Relaxed structures: amorphous SiO2/HfO2 with an oxide layer of 75% Ra and 25% Ca

Each slab has the added oxide between SiO2 below and HfO2 above. Learned potentials melted, quenched and relaxed it. DFT then relaxed only its middle, for up to 12 steps.

A slab (Ca2Hf24O104Ra6Si24), relaxed in r2SCAN:
160
Lattice="10.5 0 0 0 10.5 0 0 0 30" pbc="T T F"
O 3.835 1.949 5.407
O 5.42 7.312 5.405
O 4.566 9.791 5.489
O 7.179 9.641 5.567
O 4.214 4.76 5.654
O 2.009 0.063 5.84
O 2.869 7.014 5.944
O 0.617 8.298 5.897
O 9.753 10.49 5.899
Si 3.579 0.453 6.05
O 0.619 5.64 6.033
Si 5.799 8.831 5.972
Si 4.319 6.324 6.149
O 7.817 1.751 6.256
Si 3.627 3.347 6.253
Si 8.202 0.136 6.379
O 2.006 3.444 6.43
Si 0.658 9.84 6.395
O 9.778 3.491 6.541
Si 1.352 7.005 6.493
Si 0.667 4.243 6.863
Si 8.435 2.931 7.241
O 3.978 0.544 7.628
O 4.425 3.103 7.648
O 5.976 8.555 7.565
O 7.401 4.099 7.764
O 4.625 6.351 7.752
O 0.725 9.852 8.004
O 8.092 10.269 7.973
O 1.272 7.04 8.126
Si 4.677 1.736 8.487
O 0.771 4.534 8.461
O 8.822 2.155 8.608
Si 5.634 7.336 8.578
O 6.238 1.427 8.811
Si 7.788 0.97 9.022
O 6.863 6.361 9.027
Si 1.052 8.532 8.983
Si 7.272 4.815 9.223
Si 1.644 4.979 9.776
O 2.466 8.742 9.757
O 3.957 1.604 9.943
O 4.87 7.805 9.894
O 2.498 3.642 9.989
O 8.655 4.684 10.037
O 2.757 6.137 10.004
O 10.438 8.436 10.144
O 6.116 4.138 10.168
Si 3.366 7.58 10.44
O 7.982 0.481 10.509
Si 3.166 2.575 10.942
O 0.545 5.178 10.943
O 10.207 2.645 11.014
Si 9.757 4.223 11.145
O 0.465 0.063 11.605
Si 5.619 4.191 11.7
Si 10.428 9.011 11.717
O 4.284 3.267 11.91
Si 7.616 10.234 11.913
Si 0.495 1.613 12.044
O 2.107 1.956 11.985
O 3.457 7.667 12.056
O 8.86 9.186 12.144
O 6.354 9.3 12.08
O 5.177 5.691 12.167
O 9.147 4.438 12.617
O 6.596 3.65 12.836
O 0.547 8.008 12.76
O 7.582 0.96 12.986
Si 4.114 6.594 13.098
Ra 7.683 6.973 13.246
O 10.3 1.934 13.468
Hf 8.342 2.73 13.489
O 3.069 5.67 13.88
O 5.014 7.342 14.217
Ca 4.315 3.729 14.258
Ra 5.192 10.092 14.251
Ca 1.048 6.923 14.643
O 8.233 3.121 15.341
O 9.146 6.866 15.495
O 7.689 9.724 15.461
O 3.127 2.677 15.598
O 5.558 4.882 15.718
O 0.631 8.949 15.821
O 5.921 1.805 15.941
Ra 0.465 2.371 16.231
O 3.326 0.042 16.304
Hf 4.604 6.583 16.289
O 2.713 7.219 16.379
Hf 9.21 8.909 16.488
O 5.516 8.22 16.746
Hf 6.828 3.668 16.798
O 0.126 5.075 16.881
Si 9.331 6.036 16.936
Hf 2.25 9.117 17.013
Hf 7.326 0.587 17.07
Hf 4.017 1.817 17.068
O 9.389 0.29 17.18
O 7.999 5.213 17.414
O 9.622 7.345 17.914
O 7.768 2.319 18.032
O 5.264 3.164 18.128
O 7.57 9.257 18.076
O 5.571 0.42 18.248
O 2.392 2.397 18.216
O 4.636 6.106 18.28
Hf 5.688 8.79 18.632
O 1.245 9.736 18.569
O 3.641 8.863 18.761
Ra 1.744 6.042 18.954
Hf 5.582 2.139 19.947
Ra 9.362 9.47 19.963
Ra 9.106 3.398 20.076
Hf 5.244 5.586 20.116
O 3.9 1.077 20.223
Hf 2.454 2.611 20.169
O 6.104 7.536 20.235
Hf 2.477 9.719 20.162
O 3.881 4.091 20.29
O 6.571 4.173 20.519
O 6.927 0.953 20.639
O 1.148 4.059 20.575
O 1.323 0.873 20.652
O 1.551 8.034 20.657
O 5.166 2.538 22.272
O 10.42 2.522 22.273
O 5.169 6.028 22.272
O 10.424 6.025 22.274
O 5.168 9.526 22.265
O 10.417 9.531 22.267
O 2.445 2.532 22.471
O 7.694 2.532 22.466
O 2.447 6.029 22.468
O 7.699 6.026 22.461
O 2.445 9.531 22.46
O 7.691 9.527 22.471
Hf 1.329 0.78 22.753
Hf 6.582 0.78 22.753
Hf 1.332 4.28 22.759
Hf 6.578 4.28 22.756
Hf 1.332 7.78 22.751
Hf 6.581 7.775 22.753
Hf 3.915 9.53 23.848
Hf 3.916 2.531 23.858
Hf 9.166 2.527 23.855
Hf 3.917 6.03 23.857
Hf 9.165 6.026 23.854
Hf 9.168 9.527 23.852
O 5.208 0.781 24.22
O 10.459 0.775 24.227
O 5.209 4.283 24.231
O 10.458 4.276 24.229
O 5.209 7.78 24.224
O 10.459 7.782 24.221
O 2.768 0.778 24.279
O 8.019 0.781 24.28
O 2.768 4.283 24.288
O 8.018 4.28 24.283
O 2.768 7.784 24.278
O 8.019 7.773 24.28

A slab (Ca2Hf24O104Ra6Si24), relaxed in r2SCAN:
160
Lattice="10.5 0 0 0 10.5 0 0 0 30" pbc="T T F"
O 3.696 0.195 5.372
O 1.957 2.213 5.409
O 0.95 10.071 5.458
O 6.264 9.827 5.572
O 7.103 7.134 5.745
Si 2.177 0.62 5.832
O 6.562 4.452 5.84
O 9.173 5.46 5.835
O 8.821 9.131 5.755
O 1.336 4.87 5.926
O 0.394 7.495 6.087
Si 5.102 0.3 6.228
O 3.919 3.954 6.184
Si 7.304 8.705 6.2
Si 10.387 9.056 6.242
O 5.554 1.892 6.348
Si 2.313 3.588 6.276
Si 7.601 5.665 6.282
Si 0.138 5.901 6.436
Si 5.445 3.518 6.642
O 2.238 0.575 7.44
O 4.855 10.169 7.712
O 2.057 3.175 7.823
O 6.982 8.707 7.813
O 10.259 9.547 7.785
O 7.612 5.646 7.904
O 0.058 5.784 8.051
O 5.776 3.847 8.232
Si 1.889 1.726 8.508
O 4.657 7.613 8.617
Si 5.565 8.991 8.578
O 0.335 1.472 8.904
Si 6.919 4.729 9.036
Si 10.296 10.442 9.114
O 2.038 7.058 9.246
Si 0.742 6.078 9.495
O 8.058 3.671 9.611
O 2.96 1.583 9.693
Si 3.625 6.953 9.713
O 8.902 10.208 9.901
O 3.771 5.341 9.953
O 6.393 5.746 10.105
O 5.919 9.535 10.057
O 1.254 4.699 10.238
Ca 7.58 7.486 10.16
O 0.94 9.845 10.151
O 6.599 1.675 10.269
O 10.118 6.775 10.465
Si 7.761 2.678 10.869
Si 6.056 0.373 11.037
Si 2.691 4.758 11.029
O 3.875 7.811 11.062
Si 3.258 1.683 11.267
O 8.916 1.685 11.46
O 4.62 0.866 11.639
O 3.169 3.29 11.63
Si 8.831 10.392 11.577
O 8.927 8.558 11.84
Si 1.203 10.01 11.75
Si 9.554 7.059 12.032
O 2.076 0.887 12.058
O 7.21 3.603 12.077
O 2.551 5.93 12.136
O 8.184 6.162 12.097
O 7.223 10.387 12.069
O 1.82 8.662 12.341
O 10.279 10.456 12.437
Si 3.031 7.517 12.467
Si 7.798 4.809 13.039
O 0.026 6.637 13.217
Ca 0.169 2.365 13.348
O 9.318 4.304 13.418
O 3.762 7.48 13.834
O 1.316 4.305 14.014
O 6.841 5.102 14.239
Si 0.016 5.218 14.18
Ra 4.189 4.913 14.438
O 10.347 1.671 15.236
Ra 9.458 9.828 15.435
O 10.093 5.629 15.641
O 1.15 9.183 16.486
O 3.443 4.591 16.84
Ra 1.113 2.835 17.226
Ra 1.566 6.592 17.181
O 7.623 9.271 17.185
Ra 7.957 4.937 17.269
Ra 5.087 9.902 17.694
Hf 1.274 9.724 18.345
O 5.926 3.313 18.445
O 2.562 0.842 18.461
O 5.727 6.124 18.467
Hf 4.426 4.644 18.571
O 2.906 8.489 18.619
O 9.87 10.393 18.607
O 8.246 6.833 18.927
Hf 8.396 8.83 18.899
O 10.174 5.036 19.034
O 0.016 7.997 18.984
O 10.005 2.294 19.26
O 6.426 0.972 19.598
O 3.022 6.014 19.613
O 3.016 3.276 19.672
O 6.453 8.597 19.702
O 7.822 4.543 20.349
Hf 6.567 6.414 20.336
Hf 6.407 2.951 20.355
Hf 10.077 6.616 20.361
Hf 2.891 1.23 20.471
Hf 3.075 8.175 20.545
O 1.387 10.153 20.49
Hf 9.993 0.656 20.567
Hf 9.779 3.678 20.568
O 4.168 9.992 20.592
O 5.154 4.658 20.655
O 8.388 9.951 20.755
Hf 6.282 10.153 20.966
Hf 2.81 4.723 21.069
O 1.103 2.1 21.248
O 8.357 2.182 21.234
O 0.873 4.819 21.166
O 1.303 7.448 21.235
O 4.777 7.357 21.237
O 4.726 2.045 21.264
O 8.32 7.217 21.265
O 2.97 0.76 22.837
O 6.475 0.761 22.838
O 9.973 0.76 22.839
O 2.978 6.011 22.838
O 6.479 6.01 22.834
O 9.975 6.01 22.837
O 2.978 3.288 23.038
O 6.48 3.289 23.035
O 9.978 3.288 23.036
O 2.977 8.539 23.032
O 6.476 8.538 23.029
O 9.978 8.538 23.032
Hf 1.227 2.176 23.323
Hf 4.73 2.178 23.322
Hf 8.228 2.176 23.324
Hf 1.228 7.427 23.319
Hf 4.726 7.427 23.317
Hf 8.227 7.426 23.317
Hf 2.979 4.762 24.424
Hf 6.48 4.766 24.422
Hf 9.978 4.762 24.424
Hf 2.976 10.014 24.422
Hf 6.476 10.011 24.421
Hf 9.975 10.013 24.422
O 1.224 0.808 24.796
O 4.724 0.809 24.794
O 8.225 0.809 24.799
O 4.731 3.618 24.849
O 8.228 3.619 24.849
O 1.228 6.058 24.792
O 4.73 6.059 24.791
O 8.227 6.061 24.795
O 1.226 8.867 24.844
O 4.727 8.867 24.845
O 8.224 8.868 24.841
O 1.227 3.616 24.852

A slab (Ca2Hf24O104Ra6Si24), relaxed in r2SCAN:
160
Lattice="10.5 0 0 0 10.5 0 0 0 30" pbc="T T F"
O 8.274 3.358 5.381
O 6.327 1.685 5.463
O 5.627 4.313 5.697
O 10.084 5.055 5.791
O 4.597 10.316 5.823
O 1.891 0.118 5.922
Si 6.782 3.162 5.953
O 0.167 2.249 6.096
Si 9.652 3.538 6.237
O 1.067 7.062 6.243
O 9.786 10.264 6.222
O 9.02 7.674 6.263
O 7.184 9.766 6.325
Si 5.993 0.391 6.39
O 3.303 5.57 6.538
O 3.271 8.268 6.463
Si 3.222 9.884 6.543
Si 0.534 0.724 6.625
Si 10.114 6.482 6.601
Si 8.67 9.215 6.753
Si 4.653 4.762 6.962
Si 2.508 6.942 6.955
O 6.888 3.154 7.581
O 4.352 3.371 7.799
O 9.363 3.619 7.821
O 5.704 0.952 7.914
O 5.41 5.811 7.928
O 3.261 10.345 8.095
O 9.987 6.098 8.193
O 0.81 0.624 8.255
Si 5.638 2.513 8.387
O 8.748 9.251 8.375
O 2.224 7.022 8.547
Si 9.175 4.836 8.859
O 6.569 7.898 8.873
Si 2.168 0.381 9.144
O 7.698 5.417 9.123
Si 6.348 6.304 9.128
O 2.497 1.942 9.61
Si 7.748 8.794 9.588
O 5.5 2.856 9.939
O 7.983 2.32 10.111
O 3.061 4.774 10.093
Si 2.431 6.381 10.09
O 9.81 4.304 10.227
O 7.218 10.171 10.248
O 1.75 9.914 10.337
Ca 9.976 1.718 10.501
O 5.662 6.025 10.545
Si 2.767 3.206 10.66
O 8.411 7.977 10.846
O 1.067 6.076 10.94
O 3.076 7.672 10.898
Si 6.748 2.726 10.961
O 1.291 3.367 11.366
O 4.051 10.256 11.398
Si 0.307 4.717 11.462
Si 2.741 9.202 11.499
Si 7.421 0.13 11.804
O 3.744 2.491 11.754
O 6.167 1.362 11.944
O 6.926 4.035 11.887
Si 6.12 5.487 12.002
O 8.775 0.84 12.202
Si 4.397 1.09 12.31
Si 8.035 7.925 12.488
O 7.058 6.612 12.68
O 7.034 9.301 12.668
O 4.83 5.107 12.823
O 10.141 4.806 12.864
O 2.013 9.312 12.889
O 9.147 7.984 13.575
O 4.185 0.857 13.835
Ra 1.131 6.882 14.097
O 3.889 7.223 14.063
Si 4.195 5.662 14.245
Ra 8.574 3.206 14.481
O 2.872 4.826 14.54
Ca 1.941 0.286 14.72
Ra 5.445 8.827 15.084
O 5.356 5.431 15.4
O 10.258 0.326 15.883
O 8.511 5.539 16.119
O 3.305 9.708 16.054
O 6.785 3.163 16.482
O 10.189 3.264 16.561
Ra 9.168 8.399 16.599
O 0.616 6.51 16.699
O 2.019 1.576 16.858
Ra 3.301 3.857 16.888
Hf 6.703 5.272 16.889
O 6.465 7.276 17.311
Hf 10.477 1.532 17.381
Hf 10.04 5.123 17.503
Hf 3.269 0.203 17.661
O 4.847 1.622 18.191
O 8.524 1.339 18.395
Hf 6.728 2.605 18.407
O 8.104 4.304 18.513
O 5.49 4.437 18.453
O 1.637 9.839 18.514
O 1.266 4.435 18.604
O 7.854 9.178 18.725
O 4.726 9.646 18.754
O 9.582 6.377 19.079
Hf 6.084 8.124 19.124
O 4.364 6.913 19.425
O 0.49 1.762 19.468
Ra 1.704 7.153 19.734
Hf 8.192 0.05 20.063
O 6.606 1.433 20.158
O 2.957 1.597 20.175
Hf 1.433 3.388 20.212
O 6.815 6.601 20.222
Hf 1.434 0.15 20.329
Hf 4.799 0.511 20.296
Hf 5.051 5.289 20.281
Hf 8.393 5.302 20.285
O 3.202 4.368 20.727
O 10.083 9.782 20.716
O 6.693 4.14 20.828
O 10.152 4.184 20.832
O 6.453 9.502 20.795
O 3.114 9.579 20.859
O 1.382 0.308 22.435
O 4.883 0.312 22.436
O 8.374 0.312 22.436
O 1.382 5.559 22.44
O 4.884 5.563 22.441
O 8.375 5.564 22.442
O 1.385 3.033 22.63
O 4.887 3.035 22.636
O 8.385 3.036 22.634
O 1.385 8.282 22.632
O 4.885 8.284 22.637
O 8.383 8.285 22.634
Hf 3.135 4.148 22.922
Hf 10.135 4.148 22.922
Hf 6.635 4.153 22.925
Hf 3.136 9.397 22.919
Hf 6.634 9.402 22.922
Hf 10.135 9.396 22.918
Hf 1.385 1.561 24.018
Hf 4.886 1.562 24.022
Hf 8.384 1.563 24.02
Hf 1.385 6.811 24.022
Hf 4.886 6.813 24.026
Hf 8.383 6.814 24.025
O 3.134 0.267 24.39
O 6.633 0.268 24.398
O 10.132 0.267 24.388
O 3.134 2.708 24.448
O 6.636 2.71 24.448
O 10.136 2.708 24.447
O 3.135 5.517 24.395
O 6.633 5.519 24.403
O 10.133 5.518 24.393
O 3.134 7.96 24.449
O 10.136 7.96 24.448
O 6.636 7.961 24.45

A slab (Ca2Hf24O104Ra6Si24), relaxed in r2SCAN:
160
Lattice="10.5 0 0 0 10.5 0 0 0 30" pbc="T T F"
O 10.432 10.447 5.271
O 2.629 0.649 5.372
O 0.204 5.222 5.369
O 7.85 9.579 5.394
O 0.784 2.546 5.55
O 2.8 4.302 5.489
O 5.471 4.987 5.601
O 8.093 5.905 5.56
O 9.876 7.841 5.723
O 6.049 7.687 5.753
O 5.212 10.276 5.768
Si 1.084 0.961 5.853
Si 1.238 4.073 5.95
Si 9.383 9.387 5.964
O 4.524 2.376 6.084
Si 6.55 6.152 6.067
Si 9.622 6.257 6.07
Si 4.026 0.804 6.24
Si 4.257 4.004 6.184
Si 6.425 9.243 6.152
O 1.032 0.646 7.44
O 1.184 4.244 7.562
O 9.28 9.691 7.569
O 4.113 4.438 7.741
O 6.723 6.075 7.662
O 9.85 6.064 7.688
O 3.598 0.367 7.774
O 6.734 9.429 7.754
Si 8.024 10.09 8.518
Si 2.177 0.593 8.563
O 7.815 1.216 8.608
Si 0.467 5.274 8.582
O 5.628 2.714 8.888
O 2.332 2.105 9.129
O 7.936 3.635 9.128
Si 4.746 3.991 9.153
O 1.574 6.228 9.328
Si 6.624 6.292 9.267
Si 7.072 2.295 9.532
O 10.268 4.522 9.795
O 5.637 5.141 9.839
O 1.172 10.403 9.767
O 8.078 6.095 9.961
O 5.969 7.599 9.977
O 8.851 9.859 9.957
Si 8.703 4.612 10.114
O 3.84 3.599 10.456
Si 10.214 0.057 10.61
Si 3.02 2.195 10.568
O 3.775 0.78 10.791
Si 2.024 6.466 10.883
O 3.597 6.876 10.945
O 9.883 1.642 11.038
O 6.969 1.962 11.063
Si 5.022 7.566 11.326
O 8.611 4.084 11.632
O 1.186 7.638 11.577
O 2.046 2.414 11.81
O 1.751 5.138 11.768
O 4.881 9.107 11.752
O 10.411 9.826 12.049
Si 9.376 2.721 12.152
Si 3.904 10.347 12.154
O 5.642 6.734 12.608
O 2.473 9.723 12.59
Ra 5.847 3.681 12.696
Si 1.735 3.771 12.654
Si 1.081 8.861 12.66
O 0.148 3.444 13.018
O 4.532 0.731 13.305
O 8.546 2.281 13.442
O 2.852 3.926 13.778
Si 6.091 6.96 14.229
O 0.831 8.358 14.151
Ra 7.054 0.043 14.293
O 7.485 7.684 14.408
Ca 3.474 1.92 14.863
O 5.965 5.482 14.932
Ra 2.618 6.351 14.979
O 4.933 7.872 14.953
O 5.574 2.575 15.099
Hf 9.682 2.879 15.108
O 1.166 2.129 15.269
O 9.136 1.135 15.73
O 0.408 4.561 15.848
O 8.038 3.793 16.154
Ra 9.142 6.678 16.305
Ra 0.759 10.205 16.288
Hf 5.994 3.901 16.416
O 3.702 4.324 16.743
Hf 1.688 3.366 16.887
O 5.981 10.079 16.877
Hf 5.211 8.18 17.001
O 3.379 9.48 17.218
O 3.05 1.683 17.299
O 3.652 6.977 17.491
O 0.398 2.386 17.938
O 5.674 2.429 17.948
O 6.839 7.407 17.951
O 8.928 9.026 18.017
Hf 4.606 0.554 18.057
Ra 8.479 1.715 18.155
O 5.835 5.115 18.263
O 0.916 7.494 18.488
O 1.881 4.569 18.645
Hf 3.822 5.253 18.568
O 9.373 5.48 18.924
Hf 2.818 8.696 19.011
O 5.009 8.826 19.011
O 1.104 9.967 19.093
Hf 7.051 9.124 19.331
Ca 1.784 1.629 19.442
Hf 7.454 5.697 19.447
O 6.191 0.61 19.532
Hf 10.082 8.806 19.622
Hf 0.703 5.875 19.726
O 3.442 0.185 19.844
O 7.408 3.707 19.84
Hf 5.873 2.547 20.047
O 4.104 3.603 19.992
O 3.033 6.861 19.971
O 8.769 10.395 20.091
O 8.178 7.569 20.183
O 0.072 7.274 20.971
O 6.869 9.219 21.437
O 1.785 5.203 21.544
O 6.996 5.752 21.522
O 1.877 1.904 21.691
O 1.911 8.998 21.717
O 4.337 8.967 21.736
O 7.149 2.002 21.793
O 4.414 5.505 21.795
O 4.354 1.849 21.881
Hf 8.341 0.162 22.029
Hf 3.514 3.713 22.023
Hf 3.307 7.168 22.041
Hf 3.225 0.164 22.105
O 9.609 5.206 22.085
Hf 8.55 7.032 22.212
O 9.585 9.058 22.256
O 9.66 1.574 22.681
Hf 8.461 3.511 23.171
Hf 5.824 8.94 23.15
Hf 0.688 5.391 23.269
Hf 5.943 5.641 23.304
Hf 0.746 8.733 23.307
Hf 5.876 1.754 23.403
Hf 0.921 2.054 23.402
O 2.184 3.717 23.548
O 5.1 3.718 23.473
O 1.994 7.144 23.611
O 4.681 7.258 23.64
O 7.173 7.47 23.586
O 7.119 10.477 23.599
O 4.569 0.101 23.712
O 10.054 7.084 23.73
O 1.592 0.128 23.755
O 10.271 3.664 24.111
O 7.632 4.997 24.09
O 7.402 2.444 24.41

A slab (Ca2Hf24O104Ra6Si24), relaxed in r2SCAN:
160
Lattice="10.5 0 0 0 10.5 0 0 0 30" pbc="T T F"
O 8.019 7.15 5.321
O 6.321 9.27 5.426
O 5.318 6.712 5.572
O 4.869 4.063 5.713
O 8.17 0.663 5.776
O 5.598 1.404 5.948
Si 6.573 7.713 5.899
O 0.346 6.641 5.968
O 3.066 2.214 6.126
Si 6.651 0.181 6.213
O 2.818 5.676 6.219
Si 4.449 5.534 6.313
O 0.367 1.914 6.364
Si 4.62 2.615 6.446
Si 9.285 6.987 6.359
O 8.524 3.012 6.545
Si 9.27 1.555 6.641
O 1.88 10.378 6.691
Si 1.857 1.486 6.923
Si 1.638 6.504 6.97
O 9.398 8.479 7.012
O 8.886 5.684 7.242
O 2.342 7.92 7.29
O 6.735 7.722 7.518
Si 8.494 4.187 7.658
O 6.513 10.289 7.811
O 4.791 5.529 7.909
Si 1.972 9.331 7.925
O 9.37 0.597 7.964
O 4.869 2.918 8.047
Si 9.541 9.507 8.268
O 7.057 4.287 8.358
O 1.124 5.967 8.436
O 2.27 1.735 8.511
Si 6.81 8.898 8.628
O 9.59 3.572 8.686
Si 5.484 4.293 8.703
O 0.569 9.319 8.761
O 3.149 9.835 8.916
O 8.322 9.025 9.254
O 5.666 8.841 9.728
Si 1.894 1.902 10.072
Si 1.22 5.856 10.069
Si 4.151 9.238 10.095
Si 9.799 3.687 10.282
O 5.13 4.379 10.254
O 2.567 5.055 10.487
O 0.572 2.713 10.573
O 10.361 5.166 10.59
O 3.195 2.594 10.71
O 3.62 7.846 10.729
O 1.641 0.54 10.899
Si 3.744 4.072 11.034
O 1.206 7.19 10.992
O 8.528 3.403 11.178
O 4.116 10.317 11.304
Si 2.481 7.689 11.867
Si 2.683 0.067 12.058
O 7.297 1.446 12.491
O 2.097 9.115 12.531
Si 7.874 2.905 12.631
O 4.029 4.117 12.595
O 6.719 3.997 13.052
O 2.88 6.73 13.099
O 2.74 1.041 13.297
Ca 0.995 2.462 13.439
O 9.126 2.974 13.706
Si 5.244 4.264 13.705
O 5.278 5.889 14.024
Ra 7.829 10.449 14.34
Si 4.018 6.892 14.356
O 4.539 8.395 14.469
O 4.91 3.453 15.022
O 0.927 3.893 15.043
Ca 3.839 10.452 14.956
Ra 0.673 6.672 15.204
O 0.102 1.196 15.389
O 3.264 6.387 15.692
Hf 9.683 3.132 15.791
O 9.882 9.201 15.936
O 5.808 0.098 16.056
O 2.022 9.889 16.096
O 7.864 2.217 16.349
Si 0.522 10.397 16.297
O 9.266 5.026 16.442
Ra 6.587 4.789 16.809
Ra 2.989 3.793 17.056
Ra 4.807 8.136 17.436
Hf 6.566 1.137 17.495
O 10.372 3.112 17.705
Hf 9.144 8.708 17.843
O 0.155 0.096 17.916
O 10.376 7.082 17.905
O 5.297 2.565 18.12
O 7.617 7.488 18.15
O 7.89 10.301 18.298
Hf 10.01 5.107 18.392
O 4.789 5.606 18.508
O 5.223 0.145 18.947
O 1.437 5.114 18.936
O 8.128 5.071 19.203
Hf 10.4 1.745 19.251
O 8.191 2.022 19.603
O 1.67 2.276 19.649
O 3.965 8.111 19.887
O 9.277 8.784 19.863
Hf 4.841 1.994 20.071
O 3.606 3.586 20.226
Hf 8.018 7.11 20.205
O 10.119 3.655 20.322
Ra 1.361 8.175 20.317
Hf 4.727 5.292 20.398
Hf 8.094 10.451 20.411
O 6.09 3.55 20.619
Hf 1.667 4.105 20.607
O 6.817 8.772 20.64
Hf 4.919 9.566 20.647
Hf 8.06 3.745 20.703
O 3.533 0.66 20.964
O 9.924 0.686 20.98
O 9.741 6.302 20.964
O 6.362 0.84 21.115
O 2.882 5.854 21.112
O 6.52 6.081 21.088
O 1.242 4.679 22.691
O 4.737 4.68 22.694
O 8.247 4.683 22.693
O 1.237 9.93 22.686
O 4.747 9.931 22.687
O 8.242 9.932 22.686
O 1.246 1.958 22.874
O 4.74 1.959 22.879
O 8.243 1.958 22.88
O 1.243 7.204 22.884
O 4.742 7.207 22.881
O 8.24 7.207 22.882
Hf 2.992 0.841 23.165
Hf 6.492 0.841 23.168
Hf 9.993 0.839 23.166
Hf 2.992 6.088 23.176
Hf 6.491 6.091 23.173
Hf 9.991 6.088 23.176
Hf 1.244 3.423 24.272
Hf 4.741 3.423 24.274
Hf 8.245 3.424 24.273
Hf 1.242 8.674 24.271
Hf 4.743 8.675 24.27
Hf 8.242 8.678 24.271
O 2.987 4.714 24.65
O 6.492 4.717 24.644
O 2.989 9.965 24.633
O 6.494 9.97 24.642
O 9.991 9.968 24.641
O 2.992 2.271 24.699
O 6.492 2.277 24.695
O 9.995 2.274 24.693
O 9.996 4.716 24.65
O 2.994 7.524 24.702
O 6.49 7.527 24.699
O 9.99 7.526 24.699

A slab (Ca2Hf24O104Ra6Si24), relaxed in r2SCAN:
160
Lattice="10.5 0 0 0 10.5 0 0 0 30" pbc="T T F"
O 5.676 0.878 5.276
O 5.989 3.707 5.408
O 4.788 8.552 5.492
O 7.83 5.786 5.683
O 5.156 6.067 6.038
O -0.001 6.681 6.13
Si 5.198 10.013 6.095
Si 5.959 2.256 6.158
Si 6.423 5.077 6.184
O 2.629 6.923 6.17
Si 4.192 7.309 6.398
O 1.403 4.589 6.547
Si 8.938 6.659 6.538
O 8.448 8.192 6.531
O 2.158 2.069 6.552
O 8.978 0.225 6.766
O 7.445 2.252 6.781
O 3.774 10.405 6.764
Si 1.363 6.176 6.87
O 10.113 2.678 7.074
O 6.44 9.789 7.116
Si 1.163 3.161 7.234
Si 3.377 1.341 7.348
O 4.737 2.256 7.258
Si 8.029 9.513 7.324
Si 8.837 1.728 7.378
O 6.666 4.734 7.778
O 8.926 6.031 8.049
O 4.245 7.67 7.995
O 1.363 6.406 8.498
O 6.693 7.176 8.619
Si 7.486 5.762 8.732
O 2.813 1.052 8.845
O 1.645 3.34 8.789
O 8.263 9.516 8.934
O 8.643 1.626 8.986
Si 5.213 7.354 9.236
O 0.611 8.736 9.72
Si 1.961 2.085 9.804
Si 8.244 0.326 9.901
Si 0.884 7.115 9.897
O 4.55 6.144 10.073
O 0.831 0.98 10.231
O 7.805 5.204 10.179
O 5.514 8.46 10.406
O 10.118 6.451 10.668
Si 0.391 10.002 10.746
O 6.921 0.599 10.786
O 10.058 3.751 10.753
O 2.178 7.045 10.909
Si 9.242 5.057 10.985
O 9.309 10.333 11.041
O 2.616 2.639 11.158
Si 3.564 6.364 11.355
Si 5.828 7.919 11.928
O 3.498 4.993 12.085
O 6.64 6.592 12.25
O 0.981 9.646 12.181
Si 6.596 0.286 12.363
O 4.252 7.55 12.355
Si 2.849 3.571 12.536
Ca 3.104 9.627 12.519
O 5.01 0.587 12.563
O 8.668 5.022 12.556
O 6.624 9.132 12.63
Ra 10.06 2.446 12.96
O 4.086 2.86 13.31
O 7.643 0.888 13.396
O 1.57 3.805 13.418
Si 7.537 5.84 13.412
Si 4.328 1.39 13.897
Ra 9.361 9.118 13.86
O 3.018 0.503 14.162
O 6.575 4.816 14.276
O 8.28 6.869 14.366
O 5.282 1.397 15.155
Ca 7.396 1.801 15.566
O 9.324 3.031 15.641
O 4.247 4.459 15.808
Si 5.854 4.705 15.774
O 0.529 8.714 16.022
O 1.559 2.761 16.384
O 1.238 5.794 16.384
O 6.137 6.195 16.454
O 9.098 0.504 16.626
O 6.651 3.654 16.687
Ra 9.004 5.619 16.665
O 3.842 8.339 16.665
Hf 2.576 4.38 16.878
Hf 2.005 7.593 16.9
Ra 3.471 0.599 16.979
Hf 10.309 2.242 17.104
Hf 10.087 9.594 17.592
Hf 5.043 7.087 17.782
O 3.222 6.191 17.9
O 0.846 0.622 18.143
O 9.091 7.954 18.207
O 1.478 8.583 18.532
O 9.688 3.464 18.593
O 5.475 0.466 18.68
O 2.745 3.476 18.709
O 6.191 8.198 19.027
Ra 6.157 3.04 19.363
O 5.303 5.824 19.449
O 0.065 6.131 19.741
O 9.728 9.934 19.749
O 3.115 0.622 19.966
Hf 1.434 10.07 20.024
Hf 9.447 7.763 20.146
Hf 5.88 9.901 20.178
Hf 2.498 2.495 20.427
Hf 9.649 4.467 20.371
O 8.094 5.975 20.409
Ra 2.585 6.167 20.492
O 7.373 0.635 20.567
Hf 6.296 6.899 20.744
O 0.722 1.236 20.902
O 8.336 3.007 21.039
Hf 9.195 0.989 21.085
O 4.151 3.244 21.122
O 0.899 3.739 21.074
O 4.637 8.355 21.077
O 0.769 8.455 21.122
O 7.686 8.459 21.099
O 2.565 4.777 22.723
O 6.063 4.78 22.722
O 9.556 4.78 22.723
O 2.564 10.027 22.724
O 6.064 10.03 22.724
O 9.557 10.032 22.725
O 2.569 2.251 22.915
O 6.069 2.253 22.92
O 9.568 2.255 22.921
O 2.57 7.501 22.916
O 6.07 7.504 22.921
O 9.568 7.505 22.921
Hf 0.819 3.367 23.207
Hf 4.319 3.368 23.207
Hf 7.817 3.37 23.21
Hf 0.819 8.617 23.208
Hf 4.32 8.618 23.209
Hf 7.818 8.621 23.212
Hf 2.569 0.781 24.307
Hf 6.069 0.783 24.31
Hf 9.568 0.784 24.309
Hf 2.569 6.031 24.305
Hf 6.069 6.031 24.309
Hf 9.568 6.034 24.308
O 0.821 1.929 24.733
O 4.317 1.93 24.734
O 7.82 1.933 24.736
O 0.815 4.738 24.675
O 4.318 4.737 24.679
O 7.814 4.74 24.682
O 0.821 7.179 24.733
O 4.318 7.179 24.734
O 7.82 7.182 24.736
O 0.815 9.988 24.677
O 4.319 9.988 24.68
O 7.814 9.991 24.684
